Relaxed structures from a DFT study of the D022 Al3Ti(112) / 4 atomic planes of hcp Ru(0001) / D022 Al3Ti(112) junction

They can include metastable forms and reference structures, such as a clean host or a free molecule. Learned potentials proposed many of the starting structures, and made any amorphous part.

One of the parted halves (45 Al and 15 Ti atoms, net moment 0.8 μB), relaxed in r2SCAN with the first 24 atoms held:
60
Lattice="7.3243 0 0 -2.8332 11.2287 0 0 0 43" pbc="T T F"
Al 1.327 0.124 33.262
Al 5.972 1.061 33.26
Ti 3.296 1.995 33.262
Al 0.621 2.929 33.264
Al 5.265 3.867 33.262
Al 2.586 4.804 33.26
Ti -0.09 5.738 33.262
Al 4.559 6.672 33.264
Al 1.879 7.61 33.262
Al -0.8 8.547 33.26
Ti 3.849 9.481 33.262
Al 1.173 10.415 33.264
Al 4.252 0.915 35.549
Al 1.572 1.852 35.547
Ti 6.221 2.786 35.549
Al 0.866 4.658 35.549
Al 5.51 5.595 35.547
Ti 2.835 6.529 35.549
Al 4.804 8.401 35.549
Al 2.125 9.338 35.547
Ti -0.551 10.272 35.549
Al 3.545 3.721 35.551
Al 0.159 7.463 35.551
Al 4.098 11.206 35.551
Al 3.723 1.612 26.306
Al 0.338 5.354 26.305
Al 4.274 9.099 26.306
Al 6.496 0.622 26.41
Al 1.088 2.426 26.402
Al 3.111 4.364 26.41
Al 5.027 6.167 26.406
Al -0.276 8.107 26.411
Al 1.641 9.911 26.403
Ti 5.797 3.365 26.474
Ti 2.411 7.108 26.473
Ti -0.975 10.85 26.472
Ti 4.762 0.426 28.652
Al 2.091 1.347 28.678
Al -0.572 2.274 28.716
Al 4.065 3.229 28.674
Ti 1.377 4.168 28.653
Al 6.03 5.089 28.679
Al 3.366 6.018 28.718
Al 0.68 6.972 28.674
Ti 5.315 7.912 28.652
Al 2.644 8.833 28.679
Al -0.019 9.76 28.717
Al 4.618 10.716 28.675
Al 3.043 0.27 30.974
Ti 0.372 1.202 30.981
Al 5.022 2.145 30.974
Al 2.342 3.074 30.961
Al -0.342 4.012 30.974
Ti 4.311 4.945 30.981
Al 1.636 5.886 30.975
Al -1.045 6.817 30.961
Al 3.596 7.756 30.974
Ti 0.925 8.687 30.981
Al -1.75 9.631 30.974
Al 2.893 10.561 30.962
